Relaxed crystal structures

HfSeS2 (P21/m), relaxed in r2SCAN+rVV10:
{"group": "P2_1/m", "cell": {"a": 5.113, "b": 3.642, "c": 9.217, "beta": 98.23}, "sites": [["Hf", "2e", 0.2899, 0.25, 0.6513], ["S", "2e", 0.7654, 0.25, 0.55], ["S", "2e", 0.4466, 0.25, 0.1912], ["Se", "2e", 0.8696, 0.25, 0.1558]]}

Sb2SeS2 (Pnma), relaxed in r2SCAN+rVV10:
{"group": "Pnma", "cell": {"a": 11.497, "b": 3.891, "c": 11.371}, "sites": [["Sb", "4c", 0.5304, 0.25, 0.1681], ["Sb", "4c", 0.6508, 0.75, 0.4557], ["S", "4c", 0.6245, 0.75, 0.0576], ["S", "4c", 0.7062, 0.25, 0.3027], ["Se", "4c", 0.4405, 0.75, 0.3717]]}

As2Se2S (P21/c), relaxed in r2SCAN+rVV10:
{"group": "P2_1/n", "cell": {"a": 11.786, "b": 10.031, "c": 4.32, "beta": 90.53}, "sites": [["As", "4e", 0.261, 0.1963, 0.9108], ["As", "4e", 0.4905, 0.3222, 0.4027], ["Se", "4e", 0.4021, 0.1174, 0.5524], ["Se", "4e", 0.3455, 0.4072, 0.05], ["S", "4e", 0.1214, 0.2874, 0.6025]]}

Sb4SeS5 (Pmn21), relaxed in r2SCAN+rVV10:
{"group": "Pmn2_1", "cell": {"a": 3.866, "b": 11.492, "c": 11.298}, "sites": [["Sb", "2a", 0, 0.2831, 0.168], ["Sb", "2a", 0, 0.6064, 0.963], ["Sb", "2a", 0, 0.7765, 0.3262], ["Sb", "2a", 0, 0.0957, 0.5422], ["Se", "2a", 0, 0.8136, 0.8707], ["S", "2a", 0, 0.6194, 0.56], ["S", "2a", 0, 0.4539, 0.3106], ["S", "2a", 0, 0.1321, 0.9409], ["S", "2a", 0, 0.9563, 0.1983], ["S", "2a", 0, 0.2954, 0.6218]]}
